Relaxed point defects in Pt5Cu3 (R-3m)

Each is one defect in a periodic cell, named by the atoms that it adds and removes. Nearby atoms may have rearranged, and its site needn't be the most stable one. Unless it was free, the lattice is the bulk crystal's, which may come from another functional.

One interstitial He atom (Cu24HePt40), relaxed in r2SCAN with the lattice free:
65
Lattice="-5.4432 3.1426 8.8358 -5.4432 -3.1426 -8.8358 0 -6.2853 8.8358" pbc="T T T"
Cu -6.438 -3.746 -4.428
Pt -6.78 -5.515 -2.206
Pt -8.142 -3.157 -2.206
Pt -5.413 -3.153 -2.174
Pt -9.499 -0.801 -2.223
Pt -6.785 -0.801 -2.223
Pt -4.06 -0.801 -2.211
Cu -6.774 -7.08 -0.005
Pt -8.142 -4.729 -0.002
Cu -5.421 -4.739 -0.005
Cu -9.494 -2.369 -0.005
Cu -6.79 -2.369 -0.005
Cu -4.101 -2.396 -0.041
Pt -10.851 -0.008 -0.015
Cu -8.142 -0.012 -0.009
Pt -5.433 -0.008 -0.015
Pt -2.699 -1.587 1.964
Pt -8.142 -6.303 2.206
Pt -5.422 -6.299 2.193
Pt -9.505 -3.942 2.206
Pt -6.779 -3.942 2.206
Pt -4.062 -3.94 2.181
Pt -8.142 -1.589 2.193
Pt -5.419 -1.59 2.181
Pt -9.503 0.77 2.204
Pt -6.78 0.77 2.204
Pt -4.055 0.771 2.181
Pt -1.342 0.771 2.181
He -2.699 -1.587 4.312
Cu -5.399 -7.798 4.412
Cu -4.113 -5.57 4.412
Cu -9.494 -5.51 4.407
Cu -6.79 -5.51 4.407
Cu -2.699 -3.554 4.407
Cu -8.142 -3.168 4.407
Pt -5.397 -3.145 4.408
Cu -9.428 -0.82 4.412
Cu -6.856 -0.82 4.412
Cu -4.402 -0.603 4.407
Pt -2.699 1.53 4.408
Pt -8.142 1.556 4.413
Pt -10.861 -4.726 6.613
Pt -8.142 -4.729 6.612
Pt -5.422 -4.726 6.613
Pt -9.505 -2.376 6.613
Pt -6.779 -2.376 6.613
Pt -4.06 -2.373 6.63
Pt -8.142 -0.016 6.625
Pt -6.781 2.342 6.625
Pt -2.699 -4.738 6.661
Pt -5.428 -0.011 6.661
Cu -2.699 -6.252 8.795
Cu -9.5 -3.945 8.827
Cu -6.784 -3.945 8.827
Cu -4.067 -3.938 8.83
Pt -8.142 -1.601 8.821
Cu -5.419 -1.596 8.83
Cu -6.739 0.746 8.795
Pt -8.142 -3.157 11.04
Pt -5.418 -3.157 11.028
Pt -6.779 -0.798 11.017
Pt -5.422 1.552 11.017
Cu -5.441 -4.655 13.248
Cu -6.727 -2.427 13.248
Pt -5.443 -0.002 13.244
